Relaxed structures from a DFT study of these cases:
- W on Ga's site near the interface of amorphous Al2O3 on amorphous InGaZnO4
- W on Ga's site with added H near the interface of amorphous Al2O3 on amorphous InGaZnO4

They can include metastable forms and reference structures, such as a clean host or a free molecule. Learned potentials proposed many of the starting structures, and made any amorphous part.

A periodic cell (Al52Ga19In20O158WZn20, charge -3), relaxed in r2SCAN:
270
Lattice="11 0 0 0 11 0 0 0 25.6374" pbc="T T T"
O 7.608 9.502 0.188
O 0.328 9.935 0.193
Ga 8.296 3.79 0.311
In 2.572 3.979 0.469
O 5.691 7.179 0.588
Zn 3.608 0.571 0.73
Zn 7.066 0.293 0.768
O 5.882 3.267 1.145
Ga 5.697 5.304 1.067
O 8.924 5.39 1.054
In 3.568 7.531 1.118
O 1.393 7.738 1.117
In 9.445 9.119 1.054
In 10.928 6.173 1.169
O 3.844 5.402 1.274
O 3.079 2.253 1.619
O 9.125 2.716 1.573
O 3.352 9.824 1.582
O 0.409 0.99 1.721
Zn 0.032 2.925 1.674
Zn 1.473 9.663 1.859
O 0.944 4.55 2.141
O 5.796 0.378 2.302
O 8.761 10.704 2.351
O 9.648 7.574 2.533
Ga 5.784 2.196 2.584
O 6.376 5.567 2.838
Zn 8.427 5.868 2.962
Ga 10.342 0.339 3.068
O 4.218 7.701 3.115
Ga 2.791 2.103 3.424
Zn 8.857 2.931 3.483
O 0.377 9.774 3.489
In 4.24 9.917 3.515
O 1.074 6.804 3.732
O 7.163 2.169 3.808
O 4.541 2.784 3.847
Zn 4.93 4.782 3.99
Ga 1.308 4.948 3.964
Ga 10.721 8.025 3.997
O 2.853 0.418 4.094
In 7.329 10.99 4.071
O 9.378 4.605 4.224
O 6.075 9.372 4.243
O 1.5 3.061 4.256
In 6.007 7.335 4.274
O 10.051 1.504 4.449
Zn 2.874 7.193 4.44
O 3.147 5.232 4.615
O 7.903 6.908 4.994
Zn 1.587 10.273 5.061
O 2.999 8.958 5.21
O 8.7 10.117 5.409
Ga 5.576 2.516 5.494
O 6.137 4.289 5.531
Zn 0.036 3.032 5.601
O 6.109 0.801 5.676
O 10.619 8.213 5.795
O 0.768 4.993 5.89
In 8.294 4.999 5.964
O 4.939 6.912 6.084
In 9.696 0.584 6.457
In 2.667 4.253 6.512
O 3.988 2.548 6.568
In 8.572 8.309 6.572
O 0.742 10.812 6.744
Zn 0.241 6.62 6.784
O 9.617 2.69 6.968
Zn 2.594 1.064 7.143
O 1.371 2.585 7.108
In 3.925 8.437 7.061
Zn 5.705 5.579 7.304
O 9.353 6.363 7.355
O 3.935 10.609 7.462
In 6.142 10.973 7.545
O 1.753 7.739 7.643
O 6.732 8.934 7.57
O 7.368 4.546 7.822
Ga 0.729 9.305 7.849
O 8.21 0.525 7.977
O 4.026 4.721 8.121
O 5.976 1.955 8.408
In 7.981 2.628 8.493
Ga 4.378 2.847 8.463
O 10.057 8.946 8.565
In 0.104 2.876 8.755
Zn 8.58 5.598 9.009
O 3.175 1.535 9.213
O 5.955 6.408 9.186
O 4.148 8.549 9.168
O 1.764 9.893 9.383
Ga 3.614 10.45 9.373
O 9.402 3.861 9.577
Zn 2.255 7.743 9.648
In 6.457 8.447 9.657
O 10.326 1.186 9.847
O 1.597 3.86 9.807
Ga 4.638 5.384 9.985
In 8.517 10.719 9.984
O 5.279 10.781 10.125
Ga 10.059 7.976 10.192
O 4.631 3.469 10.324
O 0.552 6.955 10.432
O 8.456 7.026 10.357
Zn 0.658 10.987 10.537
Zn 5.787 1.693 10.605
O 7.724 1.725 10.564
O 3.193 6.391 10.731
Ga 2.711 2.678 10.778
O 10.335 9.522 11.325
O 1.861 1.176 11.533
In 9.305 2.711 11.469
In 1.296 5.249 11.454
O 5.422 5.842 11.797
Zn 7.401 6.089 11.781
O 3.371 9.259 11.834
Ga 4.289 7.453 11.967
O 10.958 3.688 12.129
O 5.92 8.528 12.123
Zn 5.034 10.396 12.143
O 2.757 3.859 12.263
O 8.173 4.421 12.338
O 5.075 1.352 12.422
Zn 4.425 4.455 12.74
O 10.146 1.145 12.923
Ga 1.016 1.242 13.129
Ga 10.175 9.17 13.101
O 8.594 8.014 13.229
Ga 2.419 9.024 13.39
O 3.387 7.286 13.548
O 0.69 8.21 13.594
O 0.779 5.508 13.695
Ga 5.925 2.039 13.819
Al 0.121 3.922 13.85
W 6.918 8.27 13.86
O 7.74 2.223 14.015
O 5.775 3.917 14.023
Al 8.005 4.019 14.006
O 6.269 10.108 14.019
O 1.575 10.69 13.959
O 1.105 2.566 14.377
O 9.66 9.987 14.641
Al 0.677 6.858 14.747
O 9.622 3.81 14.834
In 9.34 1.08 14.873
O 7.525 5.511 14.973
O 5.764 7.603 15.227
O 3.17 9.16 15.187
Al 5.781 5.123 15.394
Al 3.707 7.413 15.356
O 5.354 1.356 15.471
O 4.159 5.659 15.471
O 10.191 7.14 15.69
Al 1.979 10.36 15.695
Al 6.253 10.828 15.662
O 2.021 6.72 15.842
O 3.136 3.326 15.925
Al 9.87 8.908 16.025
Al 1.467 2.473 16.152
Al 2.58 5.005 16.166
Al 8.567 6.428 16.173
O 8.115 8.242 16.154
O 7.875 0.224 16.253
O 2.282 0.925 16.36
O 0.512 9.573 16.431
O 10.61 1.838 16.483
Al 4.605 2.61 16.522
O 0.787 4.209 16.457
Al 9.946 3.543 16.7
O 5.816 3.938 16.753
O 5.575 9.689 16.804
Al 6.475 8.084 16.947
O 8.132 2.741 17.235
O 9.011 5.042 17.195
O 6.914 6.314 17.359
O 4.091 7.623 17.358
Al 7.34 4.279 17.611
Al 7.929 1.096 17.797
O 2.763 10.095 17.765
O 2.682 5.165 17.944
Al 4.248 9.284 17.878
O 4.3 1.826 18.032
Al 1.023 9.504 18.14
Al 2.641 0.955 18.231
O 1.591 2.476 18.157
Al 2.838 6.84 18.374
Al 1.194 4.268 18.517
O 10.334 3.425 18.561
O 1.438 7.869 18.593
O 10.23 9.018 18.615
O 6.519 0.471 18.672
Al 10.925 1.739 18.721
O 6.824 8.442 18.698
O 9.362 0.75 18.77
O 0.89 0.138 18.877
O 0.151 5.682 18.865
Al 7.282 6.732 19.148
Al 9.512 4.959 19.24
O 7.522 4.644 19.34
Al 10.751 7.355 19.286
O 9.005 6.755 19.353
Al 5.138 1.407 19.551
O 4.625 9.284 19.652
Al 9.532 10.249 19.689
Al 6.436 9.9 19.805
O 3.348 0.765 19.984
O 3.516 6.734 20.011
O 1.881 4.233 20.328
O 5.998 6.322 20.304
O 0.471 1.86 20.511
O 6.019 2.729 20.465
O 8.04 10.129 20.53
Al 1.029 0.152 20.763
Al 6.193 4.558 20.765
Al 4.923 7.695 20.791
O 2.051 9.665 20.831
O 5.628 0.27 20.919
O 9.819 4.654 20.973
Al 2.98 5.426 21.049
O 0.14 7.404 21.014
Al 3.768 10.305 21.035
O 10.477 10.353 21.125
Al 1.335 2.996 21.468
O 6.296 8.692 21.46
O 4.413 4.513 21.591
Al 6.639 1.604 21.84
Al 0.111 5.733 21.845
Al 1.674 8.128 21.784
O 3.693 8.36 21.998
O 8.291 2.316 22.249
O 1.904 6.275 22.17
Al 7.631 9.589 22.166
O 7.21 4.84 22.275
Al 8.879 4.173 22.398
O 2.726 2.434 22.48
O 1.078 0.395 22.567
O 0.527 3.993 22.651
O 3.91 10.921 22.798
Al 4.178 3.34 22.9
Al 10.648 10.223 22.911
O 7.027 0.077 23.026
O 9.101 9.063 23.01
O 5.641 2.37 23.118
O 9.813 5.928 23.092
Al 2.525 0.858 23.336
O 0.79 8.812 23.271
O 5.051 6.468 23.419
Al 4.182 7.935 23.635
Al 6.585 5.77 23.668
Al 9.304 7.446 23.777
Al 5.392 10.841 23.789
Al 8.746 1.734 23.884
O 10.039 0.545 24.172
O 9.342 3.548 24.169
O 7.591 7.167 24.168
O 5.404 9.125 24.245
Al 0.117 3.962 24.335
O 4.083 3.496 24.652
O 2.862 8.037 24.753
O 2.202 0.589 24.995
Al 5.741 2.657 25.017
O 6.691 4.607 25.029
Al 1.077 8.391 25.02
O 5.225 0.842 25.236
O 7.537 1.971 25.172
O 0.992 5.2 25.187
O 10.286 7.677 25.225
Al 6.599 8.236 25.21
O 0.604 2.606 25.334
Al 0.49 0.773 25.515

A periodic cell (Al52Ga19In20O158WZn20, charge +3), relaxed in r2SCAN:
270
Lattice="11 0 0 0 11 0 0 0 25.6374" pbc="T T T"
O 7.564 9.488 0.222
Ga 8.317 3.75 0.3
O 0.279 9.928 0.251
In 2.585 3.943 0.515
Zn 6.992 0.269 0.733
Zn 3.571 0.536 0.701
O 5.692 7.186 0.657
In 9.403 9.104 1.023
Ga 5.702 5.3 1.06
O 8.982 5.328 1.076
In 3.579 7.503 1.101
O 5.853 3.247 1.168
In 10.953 6.152 1.157
O 1.401 7.731 1.167
O 3.85 5.37 1.379
O 9.101 2.665 1.607
Zn 10.997 2.918 1.642
O 3.114 2.184 1.697
O 3.29 9.892 1.722
O 0.424 0.989 1.754
Zn 1.423 9.65 1.859
O 0.934 4.497 2.182
O 5.787 0.304 2.396
O 8.719 10.665 2.396
O 9.585 7.57 2.517
Ga 5.705 2.142 2.551
O 6.383 5.59 2.857
Zn 8.421 5.837 2.9
Ga 10.292 0.357 3.032
O 4.26 7.729 3.108
Ga 2.806 2.035 3.48
Zn 8.8 2.933 3.476
O 0.3 9.761 3.48
In 4.186 9.917 3.598
O 0.957 6.728 3.741
O 7.091 2.177 3.8
O 4.55 2.742 3.898
Zn 4.906 4.756 3.888
Ga 1.271 4.892 3.981
Ga 10.642 8.007 3.963
In 7.3 10.953 4.072
O 9.35 4.593 4.235
Zn 2.79 7.141 4.207
O 1.577 3.037 4.346
In 6.004 7.36 4.265
O 2.873 0.471 4.474
O 10.037 1.503 4.454
O 5.95 9.431 4.543
O 3.149 5.226 4.584
O 7.899 6.95 4.976
Zn 1.432 10.152 5.037
O 2.837 8.847 5.105
Ga 5.784 2.52 5.42
O 8.686 10.06 5.397
O 6.146 4.345 5.493
Zn 0.102 2.942 5.627
O 10.615 8.18 5.777
O 6.651 0.996 5.924
O 0.81 4.911 5.94
In 8.253 5.046 5.912
O 5.024 6.855 6.106
In 9.672 0.554 6.387
In 2.769 4.102 6.387
In 8.607 8.27 6.536
Zn 2.848 0.958 6.644
O 4.208 2.445 6.555
Zn 0.231 6.557 6.699
O 0.671 10.753 6.718
In 3.777 8.262 6.88
O 9.755 2.613 7.038
O 1.547 2.493 7.103
O 4.156 10.4 7.159
Zn 5.64 5.37 7.258
O 9.344 6.356 7.352
O 1.666 7.702 7.6
In 6.321 10.874 7.584
O 7.439 4.42 7.756
O 7.019 8.899 7.771
Ga 0.695 9.301 7.858
O 8.408 0.428 8.1
O 3.974 4.528 8.124
Ga 4.363 2.646 8.495
In 8.083 2.562 8.461
O 6.06 1.869 8.614
In 0.243 2.994 8.688
O 10.05 9.042 8.708
O 3.268 1.16 9.007
Zn 8.563 5.533 8.962
O 4.11 8.347 9.004
Ga 3.761 10.27 8.999
O 5.88 6.117 9.138
O 1.879 9.796 9.29
In 6.241 8.124 9.499
O 9.467 3.844 9.621
Zn 2.108 7.653 9.563
O 10.867 1.215 9.729
O 5.508 10.435 9.821
In 9.33 10.871 9.904
Zn 1.62 0.601 10.003
O 1.669 3.802 9.993
Ga 4.531 5.214 10.009
O 8.231 7.047 10.242
Ga 9.909 7.899 10.253
O 4.543 3.338 10.358
O 0.389 6.864 10.355
Zn 6.094 1.398 10.525
O 8.051 1.497 10.55
O 3.068 6.341 10.658
Ga 2.91 2.982 11.191
O 9.694 9.394 11.365
In 1.089 5.197 11.477
In 9.206 2.834 11.593
O 2.299 1.318 11.684
Zn 7.344 6.007 11.724
Ga 4.155 7.395 11.738
Zn 4.746 10.363 11.714
O 5.351 5.847 11.765
O 5.802 8.566 11.79
O 3.229 9.136 11.761
O 5.301 1.073 12.247
O 0.034 3.317 12.312
O 8.189 4.475 12.406
O 2.803 4.245 12.527
O 10.226 0.739 12.769
Ga 0.956 1.448 12.928
Ga 10.429 9.85 13.025
Zn 4.438 4.779 13.339
O 7.69 7.501 13.292
O 0.678 8.357 13.261
Ga 2.298 9.305 13.304
O 0.315 5.571 13.395
O 4.387 7.555 13.59
Ga 5.994 1.899 13.696
W 6.206 8.314 13.691
O 7.851 2.077 13.765
O 5.913 3.72 13.922
O 1.407 10.788 13.915
Al 0.071 3.954 14.108
Al 7.776 3.986 14.062
O 6.4 10.009 14.253
O 1.007 2.466 14.382
Al 0.572 6.958 14.37
O 9.483 9.917 14.577
In 9.346 1.064 14.899
O 9.439 3.732 14.864
O 3.076 9.17 15.006
O 7.452 5.483 15.095
O 4.217 5.678 15.338
O 2.041 6.67 15.261
O 5.374 1.372 15.398
O 10.215 7.174 15.43
Al 3.673 7.465 15.377
O 5.872 7.601 15.42
Al 1.956 10.396 15.727
O 3.127 3.378 15.808
Al 6.247 10.916 15.866
O 0.706 4.288 15.952
Al 2.478 5.025 15.988
Al 5.859 5.625 15.967
Al 8.705 6.411 16.022
Al 9.869 8.891 15.952
Al 1.457 2.507 16.104
O 7.896 0.261 16.316
O 2.287 0.977 16.304
Al 4.622 2.707 16.433
O 8.309 8.154 16.446
O 0.465 9.597 16.381
O 10.577 1.865 16.502
Al 9.823 3.542 16.705
O 5.787 4.028 16.824
O 5.568 9.658 16.863
Al 6.675 8.199 17.08
O 8.962 5.117 17.209
O 3.859 7.634 17.248
O 8.118 2.768 17.271
O 6.65 6.356 17.467
O 2.732 10.1 17.618
Al 7.325 4.275 17.69
O 2.476 5.247 17.753
Al 7.949 1.13 17.87
O 4.317 1.876 17.934
Al 4.185 9.248 17.891
O 1.584 2.593 18.041
Al 0.962 9.556 18.125
Al 2.65 1.022 18.164
Al 2.729 6.841 18.398
O 10.369 3.508 18.505
O 6.499 0.495 18.65
O 1.387 7.923 18.575
Al 10.935 1.784 18.684
Al 1.201 4.303 18.671
O 10.232 9.091 18.677
O 0.937 0.21 18.82
O 9.378 0.81 18.822
O 6.843 8.473 18.815
O 0.164 5.735 18.943
Al 7.257 6.733 19.245
Al 9.513 5.021 19.281
Al 10.717 7.427 19.345
O 7.522 4.702 19.386
O 8.988 6.793 19.392
Al 5.127 1.472 19.501
O 4.576 9.288 19.644
Al 9.494 10.296 19.735
O 3.361 0.829 19.889
Al 6.405 9.938 19.865
O 3.508 6.697 19.962
O 1.953 4.226 20.343
O 5.98 6.35 20.405
O 0.51 1.917 20.454
O 6.008 2.764 20.466
O 8.005 10.214 20.58
Al 1.014 0.196 20.751
Al 6.17 4.579 20.836
Al 4.885 7.729 20.797
O 5.577 0.315 20.898
O 2.076 9.735 20.852
O 9.826 4.665 20.993
Al 3.775 10.422 20.992
Al 2.994 5.457 21.105
O 0.13 7.46 21.063
O 10.478 10.39 21.133
Al 1.354 2.996 21.498
O 6.237 8.762 21.485
O 4.417 4.549 21.667
Al 6.62 1.627 21.849
Al 1.68 8.17 21.812
Al 0.1 5.764 21.874
O 3.641 8.265 22.021
O 1.877 6.283 22.184
Al 7.614 9.609 22.198
O 8.281 2.323 22.267
O 7.214 4.837 22.326
Al 8.886 4.169 22.419
O 2.739 2.437 22.507
O 1.04 0.476 22.559
O 0.531 3.995 22.663
O 3.892 10.92 22.791
Al 4.169 3.355 22.949
Al 10.641 10.251 22.913
O 7 0.097 23.047
O 9.095 9.077 23.028
O 9.815 5.92 23.131
O 5.63 2.379 23.151
Al 2.505 0.852 23.339
O 0.804 8.869 23.305
O 5.043 6.448 23.587
Al 6.597 5.765 23.714
Al 4.159 7.916 23.658
Al 9.301 7.451 23.783
Al 5.367 10.832 23.789
Al 8.726 1.714 23.889
O 10.031 0.541 24.213
O 9.355 3.526 24.207
O 7.595 7.17 24.205
Al 0.137 3.954 24.345
O 5.37 9.123 24.269
O 4.075 3.473 24.712
O 2.853 8.061 24.805
O 2.173 0.533 24.998
Al 5.735 2.64 25.035
Al 1.065 8.405 25.037
O 6.712 4.615 25.098
O 7.525 1.962 25.198
O 1.027 5.173 25.228
O 10.292 7.668 25.245
Al 6.564 8.22 25.213
O 5.222 0.812 25.277
O 0.637 2.6 25.365
Al 0.468 0.764 25.518

A periodic cell (Al52Ga19In20O158WZn20, net moment 1 μB), relaxed in r2SCAN:
270
Lattice="11 0 0 0 11 0 0 0 25.6374" pbc="T T T"
O 7.579 9.497 0.19
O 0.286 9.93 0.215
Ga 8.294 3.78 0.306
In 2.564 3.956 0.498
O 5.688 7.185 0.615
Zn 7.022 0.28 0.734
Zn 3.569 0.549 0.7
In 9.415 9.108 1.026
O 5.845 3.247 1.149
Ga 5.684 5.303 1.06
O 8.962 5.358 1.072
In 3.571 7.526 1.079
O 1.392 7.739 1.127
In 10.95 6.16 1.181
O 3.831 5.396 1.302
O 9.088 2.683 1.579
Zn 10.988 2.908 1.646
O 3.325 9.834 1.611
O 0.403 0.982 1.727
O 3.093 2.211 1.651
Zn 1.448 9.661 1.841
O 0.943 4.486 2.155
O 5.802 0.314 2.341
O 8.744 10.673 2.364
O 9.625 7.579 2.507
Ga 5.746 2.148 2.552
O 6.378 5.565 2.832
Zn 8.43 5.853 2.935
Ga 10.32 0.33 3.051
O 4.27 7.71 3.078
Ga 2.815 2.044 3.447
Zn 8.832 2.915 3.481
O 0.352 9.758 3.47
In 4.222 9.897 3.52
O 0.998 6.724 3.675
O 7.126 2.153 3.784
O 4.564 2.728 3.877
Zn 4.949 4.741 3.943
Ga 1.29 4.884 3.968
Ga 10.697 8.007 3.962
In 7.329 10.955 4.074
O 2.885 0.404 4.237
O 9.392 4.581 4.209
Zn 2.825 7.13 4.234
O 1.572 3.022 4.323
In 6.017 7.343 4.263
O 10.062 1.503 4.44
O 5.993 9.41 4.453
O 3.167 5.209 4.559
O 7.935 6.906 4.915
Zn 1.53 10.198 5.035
O 2.894 8.844 5.097
O 8.751 10.069 5.359
Ga 5.729 2.485 5.452
O 6.164 4.295 5.499
Zn 0.114 2.971 5.643
O 10.653 8.172 5.768
O 6.58 0.943 5.887
O 0.832 4.938 5.903
In 8.301 5.008 5.914
O 5.036 6.831 6.09
In 9.726 0.554 6.403
In 2.783 4.139 6.414
In 8.626 8.261 6.499
O 4.154 2.428 6.567
Zn 0.258 6.562 6.74
O 0.768 10.774 6.733
In 3.827 8.284 6.892
Zn 2.742 0.969 6.954
O 9.746 2.635 7.023
O 1.516 2.561 7.143
O 4.133 10.423 7.227
Zn 5.684 5.388 7.284
O 9.364 6.347 7.335
O 1.705 7.692 7.615
In 6.318 10.873 7.601
O 6.991 8.876 7.682
O 7.452 4.431 7.755
Ga 0.74 9.296 7.877
O 8.414 0.431 8.085
O 4.017 4.553 8.124
In 8.09 2.567 8.465
Ga 4.391 2.686 8.514
O 6.064 1.869 8.607
In 0.241 3.044 8.744
O 10.091 9.04 8.72
O 3.258 1.202 9.034
Zn 8.556 5.567 8.97
O 4.172 8.338 9.003
Ga 3.798 10.247 9.094
O 5.973 6.108 9.188
O 1.912 9.804 9.309
In 6.328 8.145 9.504
O 9.457 3.865 9.628
Zn 2.2 7.641 9.579
O 10.858 1.241 9.767
O 5.52 10.457 9.905
In 9.321 10.859 9.912
Zn 1.602 0.574 10.049
O 1.687 3.841 10.034
Ga 4.605 5.255 10.066
O 8.326 7.061 10.274
Ga 9.998 7.925 10.307
O 4.582 3.373 10.374
O 0.491 6.901 10.426
Zn 6.104 1.396 10.545
O 8.054 1.508 10.559
O 3.165 6.345 10.676
Ga 2.938 2.981 11.178
O 9.869 9.445 11.401
In 9.234 2.853 11.571
In 1.216 5.266 11.559
O 2.291 1.339 11.694
O 3.296 9.206 11.71
Zn 7.43 6.066 11.789
O 5.415 5.915 11.877
Ga 4.205 7.42 11.867
Zn 4.782 10.403 11.852
O 5.843 8.618 12.055
O 5.252 1.169 12.268
O 0.047 3.341 12.338
O 8.174 4.442 12.421
O 2.827 4.191 12.557
O 10.191 0.804 12.843
Ga 0.939 1.476 12.913
Ga 10.565 9.883 13.086
Zn 4.407 4.866 13.347
O 8.006 7.449 13.262
Ga 2.385 9.024 13.304
O 0.652 8.292 13.389
O 0.424 5.544 13.518
O 3.391 7.309 13.494
Ga 5.928 1.941 13.743
W 6.618 8.416 13.761
O 1.376 10.681 13.791
O 7.778 2.092 13.852
O 5.867 3.768 13.988
Al 0.065 3.926 14.116
Al 7.751 3.968 14.066
O 6.395 10.175 14.27
O 0.996 2.439 14.416
Al 0.585 6.931 14.516
O 9.479 9.927 14.573
In 9.298 1.06 14.895
O 9.434 3.731 14.876
O 7.428 5.462 15.102
O 3.092 9.216 15.082
Al 3.592 7.449 15.331
O 5.744 7.598 15.277
O 4.141 5.66 15.364
O 5.333 1.412 15.457
O 10.182 7.163 15.536
O 1.933 6.692 15.601
Al 1.872 10.403 15.58
O 3.075 3.358 15.869
Al 5.807 5.59 15.903
Al 9.822 8.899 15.947
Al 6.223 10.945 15.865
Al 8.644 6.412 16.023
Al 1.423 2.474 16.137
O 0.663 4.239 16.052
Al 2.444 5.011 16.07
O 2.228 0.921 16.306
O 8.169 8.186 16.29
O 7.88 0.257 16.351
O 0.441 9.605 16.358
O 10.542 1.844 16.54
Al 4.579 2.711 16.474
Al 9.829 3.549 16.701
O 5.736 4.035 16.852
O 5.527 9.682 16.854
Al 6.554 8.184 17.011
O 8.934 5.118 17.215
O 8.09 2.773 17.277
O 3.895 7.623 17.271
O 6.623 6.361 17.403
Al 7.295 4.278 17.663
O 2.714 10.113 17.738
O 2.5 5.196 17.839
Al 7.918 1.14 17.876
Al 4.16 9.252 17.878
O 4.264 1.863 17.966
O 1.554 2.554 18.069
Al 0.96 9.554 18.088
Al 2.613 0.976 18.176
Al 2.716 6.84 18.371
O 10.338 3.5 18.519
O 1.359 7.912 18.552
O 10.196 9.081 18.626
O 6.466 0.503 18.656
Al 10.893 1.772 18.671
Al 1.168 4.28 18.674
O 0.868 0.191 18.83
O 9.333 0.819 18.846
O 6.809 8.47 18.755
O 0.134 5.725 18.924
Al 7.222 6.742 19.192
Al 9.479 5.022 19.25
Al 10.698 7.42 19.305
O 7.484 4.711 19.361
O 8.955 6.799 19.353
Al 5.087 1.461 19.515
O 4.568 9.287 19.642
Al 9.484 10.285 19.71
Al 6.384 9.93 19.831
O 3.312 0.824 19.933
O 3.466 6.714 19.964
O 1.902 4.223 20.357
O 5.947 6.351 20.358
O 0.471 1.91 20.458
O 5.987 2.761 20.457
O 7.99 10.179 20.547
Al 0.995 0.19 20.735
Al 6.147 4.584 20.807
Al 4.861 7.727 20.777
O 2.041 9.717 20.84
O 5.561 0.306 20.896
O 9.787 4.676 20.97
O 0.104 7.452 21.029
Al 3.744 10.389 20.995
Al 2.961 5.455 21.086
O 10.456 10.381 21.12
Al 1.316 2.985 21.5
O 6.228 8.74 21.465
O 4.388 4.542 21.633
Al 6.603 1.623 21.837
Al 0.07 5.764 21.846
Al 1.651 8.164 21.791
O 3.629 8.293 22.002
O 1.849 6.286 22.171
Al 7.594 9.602 22.173
O 8.263 2.327 22.254
O 7.187 4.845 22.3
Al 8.861 4.181 22.406
O 1.029 0.466 22.544
O 2.712 2.445 22.504
O 0.485 3.995 22.651
O 3.873 10.918 22.785
Al 4.153 3.357 22.93
Al 10.621 10.25 22.901
O 6.981 0.09 23.019
O 9.074 9.078 23.008
O 5.614 2.383 23.129
O 9.785 5.932 23.102
Al 2.49 0.856 23.329
O 0.775 8.859 23.28
O 5.023 6.447 23.517
Al 4.151 7.92 23.634
Al 6.574 5.77 23.696
Al 9.284 7.458 23.774
Al 5.354 10.833 23.778
Al 8.719 1.735 23.882
O 10.013 0.547 24.187
O 9.325 3.545 24.189
O 7.575 7.175 24.176
O 5.367 9.121 24.246
Al 0.106 3.962 24.341
O 4.064 3.484 24.686
O 2.835 8.05 24.758
O 2.164 0.554 24.986
Al 5.718 2.64 25.023
Al 1.051 8.399 25.018
O 6.696 4.62 25.073
O 5.205 0.821 25.246
O 7.51 1.962 25.177
O 0.995 5.184 25.209
O 10.276 7.671 25.225
Al 6.567 8.233 25.201
O 0.6 2.599 25.339
Al 0.458 0.766 25.509
